Relaxed structures from a DFT study of C at the Σ9 (114)[1-10] symmetric tilt grain boundary in fcc Ir

They can include metastable forms and reference structures, such as a clean host or a free molecule. Learned potentials proposed many of the starting structures, and made any amorphous part.

A slab (CIr200), relaxed in r2SCAN with the first 36 atoms held:
201
Lattice="10.8752 0 0 5.4376 11.5349 0 0 0 35.73" pbc="T T F"
Ir 2.04 4.224 15.573
Ir 4.759 4.224 15.573
Ir 7.477 4.224 15.573
Ir 10.196 4.224 15.573
Ir 6.118 8.422 16.151
Ir 8.837 8.422 16.151
Ir 11.555 8.422 16.151
Ir 14.274 8.422 16.151
Ir 2.04 1.862 16.715
Ir 4.759 1.862 16.715
Ir 7.477 1.862 16.715
Ir 10.196 1.862 16.715
Ir 4.759 6.303 17.214
Ir 7.477 6.303 17.214
Ir 10.196 6.303 17.214
Ir 12.915 6.303 17.214
Ir 4.759 9.906 17.844
Ir 7.477 9.906 17.844
Ir 10.196 9.906 17.844
Ir 12.915 9.906 17.844
Ir 3.399 4.138 17.882
Ir 6.118 4.138 17.882
Ir 8.837 4.138 17.882
Ir 11.555 4.138 17.882
Ir 0.68 0.536 18.513
Ir 3.399 0.536 18.513
Ir 6.118 0.536 18.513
Ir 8.837 0.536 18.513
Ir 6.118 7.629 19.012
Ir 8.837 7.629 19.012
Ir 11.555 7.629 19.012
Ir 14.274 7.629 19.012
Ir 2.04 2.655 19.575
Ir 4.759 2.655 19.575
Ir 7.477 2.655 19.575
Ir 10.196 2.655 19.575
Ir 3.4 1.843 6.501
Ir 6.119 1.843 6.501
Ir 8.838 1.843 6.501
Ir 11.557 1.843 6.501
Ir 7.479 11.048 7.017
Ir 10.198 11.048 7.017
Ir 12.916 11.048 7.017
Ir 15.635 11.048 7.017
Ir 2.041 4.012 7.609
Ir 4.76 4.011 7.609
Ir 7.479 4.011 7.609
Ir 10.197 4.012 7.609
Ir 6.119 8.863 7.998
Ir 8.838 8.863 7.998
Ir 11.557 8.863 7.998
Ir 14.275 8.863 7.998
Ir 2.04 1.548 8.664
Ir 4.759 1.548 8.664
Ir 7.478 1.548 8.664
Ir 10.197 1.548 8.664
Ir 3.401 6.061 8.781
Ir 6.12 6.06 8.781
Ir 8.839 6.061 8.781
Ir 11.557 6.061 8.781
Ir 7.479 10.556 9.518
Ir 10.197 10.556 9.518
Ir 12.916 10.556 9.518
Ir 15.635 10.556 9.518
Ir 3.4 3.508 9.86
Ir 6.118 3.508 9.86
Ir 8.837 3.508 9.86
Ir 11.556 3.508 9.86
Ir 4.758 7.959 10.164
Ir 7.477 7.959 10.164
Ir 10.196 7.959 10.164
Ir 12.915 7.959 10.164
Ir 0.681 0.903 10.876
Ir 3.4 0.903 10.875
Ir 6.119 0.903 10.876
Ir 8.838 0.903 10.875
Ir 4.758 5.463 11.095
Ir 7.477 5.463 11.095
Ir 10.196 5.463 11.095
Ir 12.915 5.463 11.095
Ir 6.118 9.915 11.724
Ir 8.837 9.915 11.724
Ir 11.556 9.915 11.724
Ir 14.275 9.915 11.724
Ir 2.04 2.856 12.109
Ir 4.759 2.856 12.109
Ir 7.478 2.856 12.109
Ir 10.197 2.856 12.109
Ir 6.118 7.391 12.469
Ir 8.837 7.391 12.469
Ir 11.556 7.391 12.469
Ir 14.275 7.391 12.469
Ir 2.041 0.29 13.169
Ir 4.759 0.29 13.169
Ir 7.478 0.29 13.169
Ir 10.197 0.29 13.169
Ir 3.399 4.801 13.34
Ir 6.118 4.801 13.34
Ir 8.836 4.801 13.34
Ir 11.555 4.801 13.34
Ir 4.759 9.324 14.006
Ir 7.478 9.324 14.006
Ir 10.197 9.324 14.005
Ir 12.915 9.324 14.006
Ir 3.4 2.228 14.402
Ir 6.118 2.228 14.401
Ir 8.837 2.228 14.402
Ir 11.556 2.228 14.402
Ir 4.758 6.699 14.642
Ir 7.477 6.699 14.642
Ir 10.196 6.699 14.642
Ir 12.915 6.699 14.642
Ir 6.117 11.208 15.568
Ir 8.836 11.208 15.568
Ir 11.555 11.209 15.568
Ir 14.274 11.209 15.568
Ir 6.118 9.986 20.15
Ir 4.759 5.442 20.165
Ir 7.477 5.442 20.166
Ir 10.195 5.439 20.157
Ir 12.915 5.439 20.155
Ir 8.834 9.986 20.153
Ir 11.555 9.986 20.156
Ir 14.276 9.986 20.153
Ir 0.681 0.93 21.082
Ir 3.404 0.93 21.084
Ir 6.119 0.93 21.083
Ir 8.833 0.93 21.084
Ir 4.759 7.996 21.328
Ir 7.477 7.995 21.328
Ir 10.196 7.989 21.327
Ir 12.916 7.989 21.327
Ir 3.4 3.558 21.719
Ir 6.118 3.558 21.721
Ir 8.837 3.558 21.719
Ir 11.556 3.556 21.719
Ir 7.48 10.565 22.38
Ir 10.199 10.563 22.383
Ir 12.912 10.564 22.383
Ir 15.631 10.565 22.379
Ir 3.402 6.055 22.564
Ir 6.119 6.054 22.561
Ir 8.836 6.055 22.564
Ir 11.556 6.056 22.56
Ir 2.044 1.618 23.26
Ir 4.761 1.619 23.255
Ir 7.477 1.619 23.255
Ir 10.194 1.618 23.26
Ir 6.119 8.62 23.626
Ir 8.839 8.623 23.622
Ir 11.556 8.623 23.62
Ir 14.274 8.623 23.621
Ir 2.037 4.143 24.012
Ir 4.756 4.143 24.01
Ir 7.481 4.142 24.01
Ir 10.2 4.142 24.012
Ir 6.119 11.204 24.594
Ir 8.834 11.226 24.62
Ir 11.556 11.224 24.627
Ir 14.278 11.226 24.621
Ir 4.763 6.669 24.854
Ir 7.475 6.669 24.853
Ir 10.193 6.668 24.852
Ir 12.92 6.668 24.852
Ir 3.435 2.204 25.533
Ir 8.802 2.204 25.533
Ir 11.557 2.226 25.498
Ir 6.119 2.181 25.576
Ir 4.759 9.294 25.883
Ir 7.479 9.293 25.883
Ir 10.196 9.277 25.871
Ir 12.917 9.277 25.871
Ir 3.388 4.791 26.222
Ir 6.119 4.787 26.218
Ir 8.851 4.791 26.221
Ir 11.557 4.822 26.22
Ir 4.756 0.286 26.936
Ir 7.484 0.285 26.936
Ir 2.076 0.263 27.021
Ir 10.164 0.264 27.022
Ir 6.119 7.304 27.056
Ir 8.836 7.316 27.064
Ir 11.556 7.329 27.059
Ir 14.276 7.316 27.064
C 11.558 1.586 27.65
Ir 4.759 3.1 27.733
Ir 7.479 3.1 27.733
Ir 2.076 3.079 27.789
Ir 10.162 3.08 27.788
Ir 8.856 9.763 28.139
Ir 11.557 9.776 28.128
Ir 14.259 9.764 28.139
Ir 6.119 9.707 28.161
Ir 3.407 5.29 28.727
Ir 6.12 5.279 28.721
Ir 8.834 5.29 28.727
Ir 11.558 5.329 28.722
Ir 4.758 7.6 29.233
Ir 7.481 7.6 29.234
Ir 10.195 7.6 29.235
Ir 12.919 7.6 29.235

A slab (CIr200), relaxed in r2SCAN with the first 36 atoms held:
201
Lattice="10.8752 0 0 5.4376 11.5349 0 0 0 35.73" pbc="T T F"
Ir 2.04 4.224 15.573
Ir 4.759 4.224 15.573
Ir 7.477 4.224 15.573
Ir 10.196 4.224 15.573
Ir 6.118 8.422 16.151
Ir 8.837 8.422 16.151
Ir 11.555 8.422 16.151
Ir 14.274 8.422 16.151
Ir 2.04 1.862 16.715
Ir 4.759 1.862 16.715
Ir 7.477 1.862 16.715
Ir 10.196 1.862 16.715
Ir 4.759 6.303 17.214
Ir 7.477 6.303 17.214
Ir 10.196 6.303 17.214
Ir 12.915 6.303 17.214
Ir 4.759 9.906 17.844
Ir 7.477 9.906 17.844
Ir 10.196 9.906 17.844
Ir 12.915 9.906 17.844
Ir 3.399 4.138 17.882
Ir 6.118 4.138 17.882
Ir 8.837 4.138 17.882
Ir 11.555 4.138 17.882
Ir 0.68 0.536 18.513
Ir 3.399 0.536 18.513
Ir 6.118 0.536 18.513
Ir 8.837 0.536 18.513
Ir 6.118 7.629 19.012
Ir 8.837 7.629 19.012
Ir 11.555 7.629 19.012
Ir 14.274 7.629 19.012
Ir 2.04 2.655 19.575
Ir 4.759 2.655 19.575
Ir 7.477 2.655 19.575
Ir 10.196 2.655 19.575
Ir 3.4 1.842 6.499
Ir 6.119 1.842 6.499
Ir 8.838 1.842 6.499
Ir 11.557 1.842 6.499
Ir 7.479 11.046 7.015
Ir 10.198 11.046 7.015
Ir 12.917 11.046 7.015
Ir 15.636 11.046 7.015
Ir 2.041 4.01 7.607
Ir 4.76 4.011 7.607
Ir 7.479 4.01 7.607
Ir 10.198 4.01 7.607
Ir 6.119 8.862 7.997
Ir 8.838 8.862 7.997
Ir 11.557 8.862 7.997
Ir 14.275 8.862 7.997
Ir 2.04 1.547 8.662
Ir 4.759 1.547 8.662
Ir 7.478 1.547 8.662
Ir 10.197 1.547 8.662
Ir 3.401 6.059 8.78
Ir 6.12 6.059 8.78
Ir 8.839 6.059 8.78
Ir 11.558 6.059 8.78
Ir 7.479 10.555 9.517
Ir 10.197 10.555 9.517
Ir 12.916 10.555 9.517
Ir 15.635 10.555 9.517
Ir 3.4 3.507 9.859
Ir 6.119 3.507 9.858
Ir 8.837 3.507 9.859
Ir 11.556 3.507 9.859
Ir 4.758 7.958 10.163
Ir 7.477 7.958 10.162
Ir 10.196 7.958 10.163
Ir 12.915 7.958 10.163
Ir 0.681 0.902 10.874
Ir 3.4 0.902 10.874
Ir 6.119 0.902 10.874
Ir 8.838 0.902 10.874
Ir 4.758 5.462 11.094
Ir 7.477 5.462 11.094
Ir 10.196 5.462 11.094
Ir 12.915 5.462 11.094
Ir 6.118 9.915 11.723
Ir 8.837 9.915 11.723
Ir 11.556 9.915 11.723
Ir 14.275 9.915 11.723
Ir 2.04 2.855 12.108
Ir 4.759 2.855 12.108
Ir 7.478 2.855 12.108
Ir 10.197 2.855 12.108
Ir 6.119 7.39 12.469
Ir 8.837 7.39 12.468
Ir 11.556 7.39 12.468
Ir 14.275 7.39 12.468
Ir 2.041 0.29 13.168
Ir 4.759 0.29 13.167
Ir 7.478 0.29 13.167
Ir 10.197 0.29 13.168
Ir 3.399 4.8 13.34
Ir 6.118 4.801 13.339
Ir 8.837 4.8 13.339
Ir 11.555 4.8 13.34
Ir 4.759 9.324 14.005
Ir 7.478 9.323 14.005
Ir 10.197 9.324 14.005
Ir 12.915 9.324 14.005
Ir 3.4 2.228 14.401
Ir 6.118 2.228 14.401
Ir 8.837 2.228 14.401
Ir 11.556 2.228 14.401
Ir 4.759 6.699 14.641
Ir 7.478 6.699 14.641
Ir 10.196 6.699 14.641
Ir 12.915 6.699 14.641
Ir 6.117 11.208 15.567
Ir 8.836 11.208 15.567
Ir 11.555 11.208 15.566
Ir 14.274 11.208 15.567
Ir 4.76 5.444 20.166
Ir 7.475 5.444 20.165
Ir 10.194 5.44 20.163
Ir 12.915 5.44 20.163
Ir 6.118 9.986 20.155
Ir 8.836 9.987 20.155
Ir 11.555 9.987 20.154
Ir 14.274 9.987 20.155
Ir 0.68 0.927 21.084
Ir 3.399 0.929 21.083
Ir 6.118 0.93 21.085
Ir 8.837 0.928 21.083
Ir 4.756 7.992 21.328
Ir 7.481 7.992 21.328
Ir 10.197 7.994 21.327
Ir 12.915 7.994 21.327
Ir 3.401 3.554 21.72
Ir 6.119 3.556 21.72
Ir 8.836 3.554 21.72
Ir 11.556 3.556 21.718
Ir 7.478 10.567 22.39
Ir 10.196 10.564 22.39
Ir 12.915 10.564 22.39
Ir 15.633 10.567 22.39
Ir 3.395 6.055 22.565
Ir 6.119 6.057 22.565
Ir 8.843 6.055 22.565
Ir 11.556 6.059 22.561
Ir 2.04 1.621 23.255
Ir 4.761 1.617 23.254
Ir 7.476 1.617 23.254
Ir 10.197 1.621 23.255
Ir 6.119 8.624 23.626
Ir 8.834 8.621 23.62
Ir 11.556 8.622 23.622
Ir 14.278 8.621 23.62
Ir 2.041 4.15 23.997
Ir 4.758 4.143 24.003
Ir 7.479 4.143 24.003
Ir 10.196 4.149 23.997
Ir 6.118 11.224 24.635
Ir 8.843 11.226 24.639
Ir 11.555 11.222 24.637
Ir 14.268 11.226 24.639
Ir 4.763 6.66 24.851
Ir 7.474 6.66 24.851
Ir 10.196 6.671 24.86
Ir 12.917 6.671 24.86
Ir 3.397 2.192 25.549
Ir 8.84 2.193 25.548
Ir 11.556 2.202 25.547
Ir 6.119 2.196 25.551
Ir 4.755 9.265 25.866
Ir 7.481 9.265 25.866
Ir 10.205 9.265 25.891
Ir 12.908 9.265 25.892
Ir 3.401 4.781 26.21
Ir 6.119 4.785 26.208
Ir 8.837 4.781 26.21
Ir 11.557 4.777 26.195
Ir 2.036 0.308 26.942
Ir 10.204 0.308 26.943
Ir 4.751 0.32 26.957
Ir 7.489 0.32 26.957
Ir 6.118 7.311 27.067
Ir 8.853 7.315 27.08
Ir 11.556 7.284 27.07
Ir 14.258 7.315 27.08
Ir 2.043 3.085 27.732
Ir 4.762 3.079 27.723
Ir 7.477 3.079 27.723
Ir 10.195 3.086 27.732
Ir 6.119 9.784 28.115
Ir 8.775 9.81 28.1
Ir 14.339 9.809 28.1
Ir 11.557 9.894 28.156
Ir 3.411 5.236 28.72
Ir 8.829 5.236 28.72
Ir 11.558 5.211 28.694
Ir 6.12 5.259 28.709
Ir 4.771 7.587 29.234
Ir 7.467 7.588 29.234
Ir 10.133 7.602 29.298
Ir 12.98 7.601 29.298
C 11.557 8.824 29.759

A slab (CIr200), relaxed in r2SCAN with the first 36 atoms held:
201
Lattice="10.8752 0 0 5.4376 11.5349 0 0 0 35.73" pbc="T T F"
Ir 2.04 4.224 15.573
Ir 4.759 4.224 15.573
Ir 7.477 4.224 15.573
Ir 10.196 4.224 15.573
Ir 6.118 8.422 16.151
Ir 8.837 8.422 16.151
Ir 11.555 8.422 16.151
Ir 14.274 8.422 16.151
Ir 2.04 1.862 16.715
Ir 4.759 1.862 16.715
Ir 7.477 1.862 16.715
Ir 10.196 1.862 16.715
Ir 4.759 6.303 17.214
Ir 7.477 6.303 17.214
Ir 10.196 6.303 17.214
Ir 12.915 6.303 17.214
Ir 4.759 9.906 17.844
Ir 7.477 9.906 17.844
Ir 10.196 9.906 17.844
Ir 12.915 9.906 17.844
Ir 3.399 4.138 17.882
Ir 6.118 4.138 17.882
Ir 8.837 4.138 17.882
Ir 11.555 4.138 17.882
Ir 0.68 0.536 18.513
Ir 3.399 0.536 18.513
Ir 6.118 0.536 18.513
Ir 8.837 0.536 18.513
Ir 6.118 7.629 19.012
Ir 8.837 7.629 19.012
Ir 11.555 7.629 19.012
Ir 14.274 7.629 19.012
Ir 2.04 2.655 19.575
Ir 4.759 2.655 19.575
Ir 7.477 2.655 19.575
Ir 10.196 2.655 19.575
Ir 3.401 1.842 6.499
Ir 6.12 1.842 6.499
Ir 8.838 1.842 6.499
Ir 11.557 1.842 6.499
Ir 7.48 11.047 7.015
Ir 10.198 11.047 7.015
Ir 12.917 11.047 7.015
Ir 15.636 11.047 7.015
Ir 2.041 4.011 7.607
Ir 4.76 4.011 7.607
Ir 7.479 4.011 7.608
Ir 10.198 4.011 7.607
Ir 6.119 8.862 7.997
Ir 8.838 8.862 7.997
Ir 11.557 8.862 7.997
Ir 14.276 8.862 7.997
Ir 2.041 1.547 8.662
Ir 4.759 1.547 8.662
Ir 7.478 1.547 8.662
Ir 10.197 1.547 8.662
Ir 3.401 6.059 8.78
Ir 6.12 6.059 8.78
Ir 8.839 6.06 8.78
Ir 11.558 6.059 8.78
Ir 7.479 10.556 9.517
Ir 10.198 10.556 9.517
Ir 12.917 10.556 9.517
Ir 15.635 10.556 9.517
Ir 3.4 3.507 9.858
Ir 6.119 3.507 9.859
Ir 8.838 3.507 9.859
Ir 11.556 3.507 9.858
Ir 4.759 7.958 10.163
Ir 7.478 7.958 10.162
Ir 10.196 7.958 10.163
Ir 12.915 7.958 10.162
Ir 0.681 0.902 10.874
Ir 3.4 0.902 10.874
Ir 6.119 0.902 10.874
Ir 8.838 0.902 10.874
Ir 4.759 5.462 11.094
Ir 7.478 5.462 11.094
Ir 10.196 5.462 11.094
Ir 12.915 5.462 11.094
Ir 6.119 9.915 11.723
Ir 8.837 9.915 11.723
Ir 11.556 9.915 11.723
Ir 14.275 9.915 11.723
Ir 2.041 2.855 12.109
Ir 4.759 2.855 12.108
Ir 7.478 2.855 12.109
Ir 10.197 2.855 12.108
Ir 6.119 7.39 12.468
Ir 8.838 7.39 12.468
Ir 11.556 7.39 12.468
Ir 14.275 7.39 12.468
Ir 2.041 0.29 13.167
Ir 4.759 0.29 13.167
Ir 7.478 0.29 13.167
Ir 10.197 0.29 13.167
Ir 3.399 4.801 13.339
Ir 6.118 4.801 13.339
Ir 8.837 4.801 13.339
Ir 11.556 4.801 13.339
Ir 4.759 9.323 14.005
Ir 7.478 9.324 14.005
Ir 10.197 9.323 14.005
Ir 12.916 9.323 14.005
Ir 3.4 2.228 14.401
Ir 6.118 2.228 14.401
Ir 8.837 2.228 14.401
Ir 11.556 2.228 14.401
Ir 4.759 6.699 14.641
Ir 7.478 6.699 14.641
Ir 10.197 6.699 14.641
Ir 12.915 6.699 14.641
Ir 6.118 11.207 15.565
Ir 8.836 11.207 15.566
Ir 11.555 11.208 15.566
Ir 14.274 11.208 15.566
Ir 4.757 5.436 20.159
Ir 7.477 5.438 20.169
Ir 10.196 5.435 20.16
Ir 12.914 5.442 20.161
Ir 6.118 9.984 20.154
Ir 8.836 9.984 20.154
Ir 11.556 9.984 20.152
Ir 14.274 9.984 20.152
Ir 0.682 0.927 21.082
Ir 3.398 0.927 21.082
Ir 6.116 0.926 21.077
Ir 8.839 0.926 21.077
Ir 4.758 7.989 21.327
Ir 7.478 7.991 21.327
Ir 10.197 7.989 21.327
Ir 12.915 7.989 21.328
Ir 3.395 3.555 21.73
Ir 6.114 3.551 21.733
Ir 8.842 3.551 21.733
Ir 11.561 3.555 21.73
Ir 7.477 10.564 22.387
Ir 10.197 10.564 22.383
Ir 12.915 10.567 22.384
Ir 15.632 10.563 22.383
Ir 3.399 6.056 22.567
Ir 6.118 6.055 22.563
Ir 8.838 6.055 22.564
Ir 11.558 6.056 22.567
Ir 2.04 1.623 23.248
Ir 4.763 1.62 23.243
Ir 10.193 1.62 23.244
Ir 7.478 1.624 23.251
Ir 6.114 8.614 23.619
Ir 8.842 8.614 23.62
Ir 11.558 8.617 23.62
Ir 14.273 8.618 23.62
Ir 2.04 4.146 24.023
Ir 4.755 4.146 24.011
Ir 7.478 4.149 24.009
Ir 10.2 4.146 24.011
Ir 6.117 11.222 24.626
Ir 8.837 11.221 24.626
Ir 11.555 11.227 24.625
Ir 14.275 11.228 24.625
Ir 4.75 6.663 24.864
Ir 7.479 6.668 24.86
Ir 10.206 6.663 24.863
Ir 12.916 6.664 24.877
Ir 6.113 2.196 25.541
Ir 8.841 2.196 25.541
Ir 3.401 2.192 25.552
Ir 11.554 2.192 25.552
Ir 4.756 9.274 25.866
Ir 7.478 9.265 25.859
Ir 10.199 9.274 25.866
Ir 12.915 9.301 25.861
Ir 6.114 4.791 26.214
Ir 8.844 4.791 26.214
Ir 3.397 4.785 26.254
Ir 11.56 4.785 26.255
Ir 2.042 0.28 26.942
Ir 4.762 0.299 26.936
Ir 7.479 0.308 26.936
Ir 10.197 0.299 26.935
Ir 6.117 7.315 27.066
Ir 8.838 7.315 27.066
Ir 11.56 7.324 27.075
Ir 14.271 7.323 27.076
Ir 2.04 2.909 27.717
Ir 4.81 3.048 27.703
Ir 10.147 3.047 27.703
Ir 7.479 3.09 27.724
Ir 6.122 9.79 28.11
Ir 8.835 9.791 28.11
Ir 11.551 9.8 28.116
Ir 14.281 9.801 28.115
Ir 6.132 5.278 28.724
Ir 8.828 5.278 28.724
Ir 3.547 5.36 28.839
Ir 11.413 5.361 28.839
C 2.042 4.216 29.124
Ir 4.769 7.687 29.239
Ir 7.479 7.659 29.22
Ir 10.187 7.686 29.239
Ir 12.916 7.749 29.226

A slab (Ir200), relaxed in r2SCAN with the first 36 atoms held:
200
Lattice="10.8752 0 0 5.4376 11.5349 0 0 0 35.73" pbc="T T F"
Ir 2.04 4.224 15.573
Ir 4.759 4.224 15.573
Ir 7.477 4.224 15.573
Ir 10.196 4.224 15.573
Ir 6.118 8.422 16.151
Ir 8.837 8.422 16.151
Ir 11.555 8.422 16.151
Ir 14.274 8.422 16.151
Ir 2.04 1.862 16.715
Ir 4.759 1.862 16.715
Ir 7.477 1.862 16.715
Ir 10.196 1.862 16.715
Ir 4.759 6.303 17.214
Ir 7.477 6.303 17.214
Ir 10.196 6.303 17.214
Ir 12.915 6.303 17.214
Ir 4.759 9.906 17.844
Ir 7.477 9.906 17.844
Ir 10.196 9.906 17.844
Ir 12.915 9.906 17.844
Ir 3.399 4.138 17.882
Ir 6.118 4.138 17.882
Ir 8.837 4.138 17.882
Ir 11.555 4.138 17.882
Ir 0.68 0.536 18.513
Ir 3.399 0.536 18.513
Ir 6.118 0.536 18.513
Ir 8.837 0.536 18.513
Ir 6.118 7.629 19.012
Ir 8.837 7.629 19.012
Ir 11.555 7.629 19.012
Ir 14.274 7.629 19.012
Ir 2.04 2.655 19.575
Ir 4.759 2.655 19.575
Ir 7.477 2.655 19.575
Ir 10.196 2.655 19.575
Ir 3.4 1.843 6.501
Ir 6.119 1.843 6.501
Ir 8.838 1.843 6.501
Ir 11.557 1.843 6.501
Ir 7.479 11.047 7.017
Ir 10.198 11.047 7.017
Ir 12.916 11.047 7.017
Ir 15.635 11.047 7.017
Ir 2.041 4.011 7.609
Ir 4.76 4.011 7.609
Ir 7.479 4.011 7.609
Ir 10.198 4.011 7.609
Ir 6.119 8.862 7.999
Ir 8.838 8.862 7.999
Ir 11.557 8.862 7.999
Ir 14.275 8.862 7.999
Ir 2.04 1.548 8.664
Ir 4.759 1.548 8.664
Ir 7.478 1.548 8.664
Ir 10.197 1.548 8.664
Ir 3.401 6.06 8.781
Ir 6.12 6.06 8.781
Ir 8.839 6.06 8.781
Ir 11.558 6.06 8.781
Ir 7.479 10.556 9.518
Ir 10.197 10.556 9.518
Ir 12.916 10.556 9.518
Ir 15.635 10.556 9.518
Ir 3.4 3.508 9.86
Ir 6.118 3.508 9.86
Ir 8.837 3.508 9.86
Ir 11.556 3.507 9.86
Ir 4.758 7.959 10.164
Ir 7.477 7.959 10.164
Ir 10.196 7.959 10.164
Ir 12.915 7.959 10.164
Ir 0.681 0.902 10.875
Ir 3.4 0.902 10.875
Ir 6.119 0.902 10.875
Ir 8.838 0.902 10.875
Ir 4.758 5.462 11.095
Ir 7.477 5.462 11.095
Ir 10.196 5.462 11.095
Ir 12.915 5.462 11.095
Ir 6.119 9.915 11.724
Ir 8.837 9.915 11.724
Ir 11.556 9.915 11.724
Ir 14.275 9.915 11.724
Ir 2.04 2.856 12.11
Ir 4.759 2.856 12.11
Ir 7.478 2.856 12.11
Ir 10.197 2.856 12.11
Ir 6.118 7.391 12.469
Ir 8.837 7.391 12.469
Ir 11.556 7.391 12.469
Ir 14.275 7.391 12.469
Ir 2.041 0.29 13.168
Ir 4.759 0.29 13.168
Ir 7.478 0.29 13.168
Ir 10.197 0.29 13.168
Ir 3.399 4.801 13.34
Ir 6.118 4.801 13.34
Ir 8.837 4.801 13.34
Ir 11.555 4.801 13.34
Ir 4.759 9.324 14.005
Ir 7.478 9.324 14.005
Ir 10.197 9.324 14.005
Ir 12.915 9.324 14.005
Ir 3.4 2.228 14.402
Ir 6.118 2.228 14.402
Ir 8.837 2.228 14.402
Ir 11.556 2.228 14.402
Ir 4.759 6.699 14.642
Ir 7.477 6.699 14.642
Ir 10.196 6.699 14.642
Ir 12.915 6.699 14.642
Ir 6.117 11.208 15.567
Ir 8.836 11.208 15.567
Ir 11.555 11.208 15.567
Ir 14.274 11.208 15.567
Ir 4.758 5.439 20.16
Ir 7.476 5.439 20.16
Ir 10.195 5.438 20.159
Ir 12.914 5.438 20.159
Ir 6.118 9.986 20.154
Ir 8.836 9.986 20.154
Ir 11.555 9.986 20.154
Ir 14.274 9.986 20.154
Ir 0.681 0.929 21.084
Ir 3.399 0.929 21.084
Ir 6.118 0.929 21.084
Ir 8.837 0.929 21.084
Ir 4.759 7.992 21.326
Ir 7.478 7.992 21.326
Ir 10.197 7.992 21.326
Ir 12.915 7.992 21.326
Ir 3.4 3.554 21.721
Ir 6.119 3.554 21.721
Ir 8.837 3.554 21.721
Ir 11.556 3.554 21.721
Ir 7.477 10.566 22.387
Ir 10.196 10.566 22.387
Ir 12.915 10.566 22.387
Ir 15.634 10.566 22.387
Ir 3.4 6.054 22.558
Ir 6.119 6.054 22.558
Ir 8.838 6.054 22.558
Ir 11.556 6.054 22.558
Ir 2.04 1.62 23.257
Ir 4.759 1.62 23.257
Ir 7.478 1.62 23.257
Ir 10.197 1.62 23.257
Ir 6.119 8.62 23.617
Ir 8.838 8.62 23.617
Ir 11.556 8.62 23.617
Ir 14.275 8.62 23.617
Ir 2.04 4.144 24.003
Ir 4.759 4.144 24.003
Ir 7.478 4.144 24.003
Ir 10.197 4.144 24.003
Ir 6.118 11.226 24.632
Ir 8.837 11.226 24.632
Ir 11.556 11.226 24.631
Ir 14.275 11.226 24.632
Ir 4.76 6.666 24.851
Ir 7.478 6.666 24.851
Ir 10.197 6.666 24.851
Ir 12.916 6.666 24.851
Ir 3.399 2.187 25.563
Ir 6.118 2.187 25.563
Ir 8.837 2.187 25.563
Ir 11.556 2.186 25.564
Ir 4.759 9.271 25.866
Ir 7.478 9.271 25.866
Ir 10.197 9.271 25.867
Ir 12.916 9.271 25.867
Ir 3.401 4.784 26.208
Ir 6.12 4.784 26.208
Ir 8.838 4.784 26.208
Ir 11.557 4.784 26.208
Ir 2.042 0.289 26.946
Ir 4.761 0.288 26.946
Ir 7.48 0.288 26.946
Ir 10.199 0.289 26.946
Ir 6.119 7.311 27.063
Ir 8.838 7.311 27.063
Ir 11.556 7.311 27.063
Ir 14.275 7.311 27.063
Ir 2.041 3.091 27.728
Ir 4.76 3.09 27.728
Ir 7.478 3.09 27.728
Ir 10.198 3.091 27.728
Ir 6.12 9.774 28.117
Ir 8.838 9.774 28.117
Ir 11.557 9.774 28.118
Ir 14.276 9.774 28.117
Ir 3.402 5.275 28.709
Ir 6.12 5.275 28.709
Ir 8.838 5.275 28.709
Ir 11.558 5.276 28.71
Ir 4.76 7.606 29.226
Ir 7.479 7.606 29.226
Ir 10.198 7.604 29.226
Ir 12.917 7.604 29.226
